Relaxed structures: Fddd TiSi2(111) on I4/mmm Ca4Bi2O(001)

4 cells of TiSi2(111) on 4 of Ca4Bi2O(001), with [1-10] along [010]; the film is strained by −0.1% and −0.8% in the plane and +0.3% along its normal. The learned potential PET-MAD placed the film on the substrate, for up to three pairs of terminations. DFT then relaxed up to 6 Å on each side of the interface, with the rest of the substrate held and the rest of the film rigid, and the same atoms of each slab alone.

The interface (24 Bi, 48 Ca, 12 O, 64 Si and 32 Ti atoms), relaxed in r2SCAN+rVV10:
180
Lattice="4.7218 0 0 0 18.8873 0 0 0 51.2" pbc="T T F"
Ca 4.719 0 6.699
Ca 4.719 4.722 6.699
Ca 4.719 9.444 6.699
Ca 4.719 14.165 6.699
Bi 2.355 2.361 6.843
Bi 2.355 7.083 6.843
Bi 2.355 11.805 6.843
Bi 2.355 16.526 6.843
Ca 2.358 -0.001 9.225
O 4.721 -0.002 9.161
Ca 0 2.36 9.226
Ca 2.358 4.721 9.225
O 4.721 4.72 9.161
Ca 0 7.082 9.226
Ca 2.358 9.443 9.225
O 4.721 9.442 9.161
Ca 0 11.803 9.226
Ca 2.358 14.165 9.225
O 4.721 14.164 9.161
Ca 0 16.525 9.226
Bi 2.361 2.361 11.544
Bi 2.361 7.083 11.544
Bi 2.361 11.805 11.544
Bi 2.361 16.526 11.544
Ca 0 0 11.915
Ca 0 4.722 11.915
Ca 0 9.444 11.915
Ca 0 14.165 11.915
Ca 2.361 2.361 14.773
Ca 2.361 7.083 14.773
Ca 2.361 11.805 14.773
Ca 2.361 16.526 14.773
Bi 0 0 15.145
Bi 0 4.722 15.145
Bi 0 9.444 15.145
Bi 0 14.165 15.145
Ca 2.361 0 17.461
Ca 0 2.361 17.461
O 2.361 2.361 17.461
Ca 2.361 4.722 17.461
Ca 0 7.083 17.461
O 2.361 7.083 17.461
Ca 2.361 9.444 17.461
Ca 0 11.805 17.461
O 2.361 11.805 17.461
Ca 2.361 14.165 17.461
Ca 0 16.526 17.461
O 2.361 16.526 17.461
Bi 0 0 19.777
Bi 0 4.722 19.777
Bi 0 9.444 19.777
Bi 0 14.165 19.777
Ca 2.361 2.361 20.148
Ca 2.361 7.083 20.148
Ca 2.361 11.805 20.148
Ca 2.361 16.526 20.148
Ca 0 0 23.006
Ca 0 4.722 23.006
Ca 0 9.444 23.006
Ca 0 14.165 23.006
Bi 2.361 2.361 23.378
Bi 2.361 7.083 23.378
Bi 2.361 11.805 23.378
Bi 2.361 16.526 23.378
O 0.004 4.739 25.433
O 4.704 9.43 25.386
O 4.717 14.167 25.545
Ca 2.341 9.415 25.617
Ca 4.699 11.761 25.577
Ca 2.357 14.153 25.598
Ca 0.018 16.519 25.64
Ca 2.378 0.041 25.683
Ca 0.018 2.414 25.696
Ca 2.366 4.745 25.689
Ca 4.701 7.085 25.668
O 0.018 18.885 25.701
Bi 2.297 11.802 27.773
Bi 2.424 16.48 27.93
Bi 2.41 2.384 28.048
Bi 2.282 7.156 28.052
Ca 4.686 14.07 28.443
Ca 0.06 18.835 28.439
Ca 4.617 9.554 28.848
Ca 0.12 4.583 28.959
Si 3.726 6.922 30.542
Si 2.675 11.55 30.491
Si 1.47 16.202 30.568
Si 0.335 1.962 30.712
Si 2.604 4.902 31.346
Si 3.715 0.087 31.352
Si 1.485 9.625 31.399
Si 0.249 14.275 31.395
Ti 2.641 2.409 31.481
Ti 1.353 7.114 31.483
Ti 0.235 11.798 31.633
Ti 3.786 16.517 31.552
Ti 0.229 4.229 32.418
Ti 3.801 8.981 32.388
Ti 2.61 13.681 32.357
Ti 1.393 18.405 32.366
Si 0.218 1.737 33.025
Si 3.793 6.462 32.95
Si 2.616 11.184 32.96
Si 1.413 15.893 32.972
Si 2.573 3.632 33.741
Si 1.408 8.357 33.741
Si 3.752 17.8 33.741
Si 0.225 13.082 33.773
Si 2.627 1.131 34.015
Si 1.455 5.854 34.015
Si 0.28 10.575 34.033
Si 3.814 15.295 34.018
Si 0.286 3.11 35.014
Si 3.827 7.818 34.99
Si 2.646 12.529 35.006
Si 1.46 17.261 34.999
Ti 0.23 0.558 35.288
Ti 3.767 5.287 35.288
Ti 2.592 9.999 35.303
Ti 1.418 14.728 35.3
Ti 2.624 2.473 36.213
Ti 1.444 7.195 36.213
Ti 0.263 11.917 36.213
Ti 3.804 16.639 36.213
Si 1.411 4.673 36.541
Si 0.231 9.395 36.541
Si 3.772 14.117 36.541
Si 2.592 18.839 36.541
Si 0.244 1.867 37.474
Si 3.785 6.588 37.474
Si 2.604 11.31 37.474
Si 1.424 16.032 37.474
Si 3.83 4.096 37.756
Si 2.65 8.817 37.756
Si 1.47 13.539 37.756
Si 0.289 18.261 37.756
Si 2.661 1.285 38.681
Si 1.481 6.007 38.681
Si 0.3 10.729 38.681
Si 3.842 15.45 38.681
Ti 1.45 3.491 39.016
Ti 0.269 8.213 39.016
Ti 3.811 12.935 39.016
Ti 2.63 17.657 39.016
Ti 0.291 0.687 39.916
Ti 3.832 5.409 39.916
Ti 2.652 10.131 39.916
Ti 1.471 14.853 39.916
Si 3.766 2.855 40.23
Si 2.585 7.577 40.23
Si 1.405 12.299 40.23
Si 0.224 17.02 40.23
Si 2.618 0.109 41.206
Si 1.437 4.831 41.206
Si 0.257 9.553 41.206
Si 3.798 14.274 41.206
Si 1.489 2.333 41.476
Si 0.308 7.055 41.476
Si 3.85 11.777 41.476
Si 2.669 16.499 41.476
Si 3.873 4.244 42.213
Si 2.692 8.966 42.213
Si 1.512 13.688 42.213
Si 0.331 18.409 42.213
Ti 3.823 1.738 42.818
Ti 2.643 6.459 42.818
Ti 1.462 11.181 42.818
Ti 0.282 15.903 42.818
Ti 1.476 3.677 43.62
Ti 0.295 8.398 43.62
Ti 3.836 13.12 43.62
Ti 2.656 17.842 43.62
Si 1.535 1.224 43.963
Si 0.355 5.946 43.963
Si 3.896 10.668 43.963
Si 2.716 15.39 43.963
Si 3.789 4.017 44.552
Si 2.609 8.739 44.552
Si 1.429 13.461 44.552
Si 0.248 18.183 44.552

The strained slab of Fddd TiSi2(111) alone (64 Si and 32 Ti atoms), relaxed in r2SCAN+rVV10:
96
Lattice="4.7218 0 0 0 18.8873 0 0 0 26.88" pbc="T T F"
Si 0.284 1.969 6.446
Si 3.825 6.691 6.446
Si 2.645 11.413 6.446
Si 1.464 16.135 6.446
Si 3.732 0.051 7.104
Si 2.552 4.772 7.104
Si 1.371 9.494 7.104
Si 0.191 14.216 7.104
Ti 2.587 2.309 7.421
Ti 1.407 7.031 7.421
Ti 0.226 11.752 7.421
Ti 3.768 16.474 7.421
Ti 0.232 4.25 8.191
Ti 3.774 8.972 8.191
Ti 2.593 13.694 8.191
Ti 1.413 18.416 8.191
Si 0.22 1.745 8.798
Si 3.762 6.467 8.798
Si 2.581 11.189 8.798
Si 1.401 15.911 8.798
Si 2.572 3.652 9.563
Si 1.392 8.374 9.563
Si 0.211 13.096 9.563
Si 3.753 17.818 9.563
Si 2.626 1.143 9.841
Si 1.445 5.865 9.841
Si 0.265 10.586 9.841
Si 3.806 15.308 9.841
Si 0.27 3.107 10.815
Si 3.812 7.829 10.815
Si 2.631 12.55 10.815
Si 1.451 17.272 10.815
Ti 0.215 0.569 11.12
Ti 3.756 5.291 11.12
Ti 2.576 10.013 11.12
Ti 1.395 14.735 11.12
Ti 2.614 2.481 12.039
Ti 1.433 7.202 12.039
Ti 0.253 11.924 12.039
Ti 3.794 16.646 12.039
Si 1.401 4.681 12.367
Si 0.22 9.403 12.367
Si 3.762 14.124 12.367
Si 2.581 18.846 12.367
Si 0.233 1.874 13.3
Si 3.775 6.596 13.3
Si 2.594 11.318 13.3
Si 1.414 16.04 13.3
Si 3.82 4.103 13.582
Si 2.64 8.825 13.582
Si 1.459 13.547 13.582
Si 0.279 18.268 13.582
Si 2.651 1.292 14.507
Si 1.47 6.014 14.507
Si 0.29 10.736 14.507
Si 3.831 15.458 14.507
Ti 1.439 3.498 14.842
Ti 0.259 8.22 14.842
Ti 3.8 12.942 14.842
Ti 2.62 17.664 14.842
Ti 0.28 0.695 15.742
Ti 3.822 5.417 15.742
Ti 2.641 10.139 15.742
Ti 1.461 14.86 15.742
Si 3.755 2.863 16.056
Si 2.575 7.584 16.056
Si 1.395 12.306 16.056
Si 0.214 17.028 16.056
Si 2.607 0.116 17.031
Si 1.427 4.838 17.031
Si 0.246 9.56 17.031
Si 3.788 14.282 17.031
Si 1.478 2.341 17.302
Si 0.298 7.062 17.302
Si 3.839 11.784 17.302
Si 2.659 16.506 17.302
Si 3.862 4.251 18.039
Si 2.682 8.973 18.039
Si 1.501 13.695 18.039
Si 0.321 18.417 18.039
Ti 3.813 1.745 18.644
Ti 2.632 6.467 18.644
Ti 1.452 11.189 18.644
Ti 0.272 15.911 18.644
Ti 1.465 3.684 19.446
Ti 0.285 8.406 19.446
Ti 3.826 13.128 19.446
Ti 2.646 17.85 19.446
Si 1.525 1.232 19.789
Si 0.345 5.954 19.789
Si 3.886 10.676 19.789
Si 2.705 15.398 19.789
Si 3.779 4.025 20.378
Si 2.599 8.747 20.378
Si 1.418 13.468 20.378
Si 0.238 18.19 20.378
